Relaxed crystal structures

Ti2FeN (R-3m), relaxed in r2SCAN:
{"group": "R-3m", "cell": {"a": 2.933, "c": 19.592}, "sites": [["Ti", "6c", 0, 0, 0.2286], ["Fe", "3a", 0, 0, 0], ["N", "3b", 0, 0, 0.5]]}

Ti2FeN (P4/nmm), relaxed in r2SCAN:
{"group": "P4/nmm", "origin": 2, "cell": {"a": 3.011, "c": 10.483}, "sites": [["Ti", "2c", 0.25, 0.25, 0.093], ["Ti", "2c", 0.25, 0.25, 0.7025], ["Fe", "2c", 0.25, 0.25, 0.4352], ["N", "2c", 0.25, 0.25, 0.8963]]}

Ti2FeN (P4/nmm), relaxed in r2SCAN:
{"group": "P4/nmm", "origin": 2, "cell": {"a": 2.97, "c": 101.496}, "sites": [["Ti", "2c", 0.25, 0.25, 0.0105], ["Ti", "2c", 0.25, 0.25, 0.9686], ["Ti", "2c", 0.25, 0.25, 0.0524], ["Ti", "2c", 0.25, 0.25, 0.9267], ["Ti", "2c", 0.25, 0.25, 0.0941], ["Ti", "2c", 0.25, 0.25, 0.8846], ["Ti", "2c", 0.25, 0.25, 0.136], ["Ti", "2c", 0.25, 0.25, 0.8432], ["Ti", "2c", 0.25, 0.25, 0.1784], ["Ti", "2c", 0.25, 0.25, 0.8017], ["N", "2c", 0.25, 0.25, 0.9896], ["N", "2c", 0.25, 0.25, 0.0314], ["N", "2c", 0.25, 0.25, 0.9477], ["N", "2c", 0.25, 0.25, 0.0733], ["N", "2c", 0.25, 0.25, 0.9057], ["N", "2c", 0.25, 0.25, 0.115], ["N", "2c", 0.25, 0.25, 0.8639], ["N", "2c", 0.25, 0.25, 0.1571], ["N", "2c", 0.25, 0.25, 0.8222], ["N", "2c", 0.25, 0.25, 0.199], ["Ti", "2c", 0.25, 0.25, 0.219], ["Ti", "2c", 0.25, 0.25, 0.2476], ["Ti", "2c", 0.25, 0.25, 0.2763], ["Ti", "2c", 0.25, 0.25, 0.3051], ["Ti", "2c", 0.25, 0.25, 0.334], ["Ti", "2c", 0.25, 0.25, 0.3628], ["Ti", "2c", 0.25, 0.25, 0.3916], ["Ti", "2c", 0.25, 0.25, 0.4204], ["Ti", "2c", 0.25, 0.25, 0.4493], ["Ti", "2c", 0.25, 0.25, 0.4782], ["Fe", "2c", 0.25, 0.25, 0.767], ["Fe", "2c", 0.25, 0.25, 0.7381], ["Fe", "2c", 0.25, 0.25, 0.7093], ["Fe", "2c", 0.25, 0.25, 0.6805], ["Fe", "2c", 0.25, 0.25, 0.6517], ["Fe", "2c", 0.25, 0.25, 0.6229], ["Fe", "2c", 0.25, 0.25, 0.5941], ["Fe", "2c", 0.25, 0.25, 0.5653], ["Fe", "2c", 0.25, 0.25, 0.5364], ["Fe", "2c", 0.25, 0.25, 0.5065]]}

Ti2FeN (P4/nmm), relaxed in r2SCAN:
{"group": "P4/nmm", "origin": 2, "cell": {"a": 2.989, "c": 40.927}, "sites": [["Ti", "2c", 0.25, 0.25, 0.0251], ["Ti", "2c", 0.25, 0.25, 0.1301], ["Ti", "2c", 0.25, 0.25, 0.2317], ["Ti", "2c", 0.25, 0.25, 0.3025], ["Ti", "2c", 0.25, 0.25, 0.3742], ["Ti", "2c", 0.25, 0.25, 0.4459], ["Ti", "2c", 0.25, 0.25, 0.821], ["Ti", "2c", 0.25, 0.25, 0.9225], ["Fe", "2c", 0.25, 0.25, 0.516], ["Fe", "2c", 0.25, 0.25, 0.5898], ["Fe", "2c", 0.25, 0.25, 0.6621], ["Fe", "2c", 0.25, 0.25, 0.7352], ["N", "2c", 0.25, 0.25, 0.0775], ["N", "2c", 0.25, 0.25, 0.1816], ["N", "2c", 0.25, 0.25, 0.8712], ["N", "2c", 0.25, 0.25, 0.9737]]}
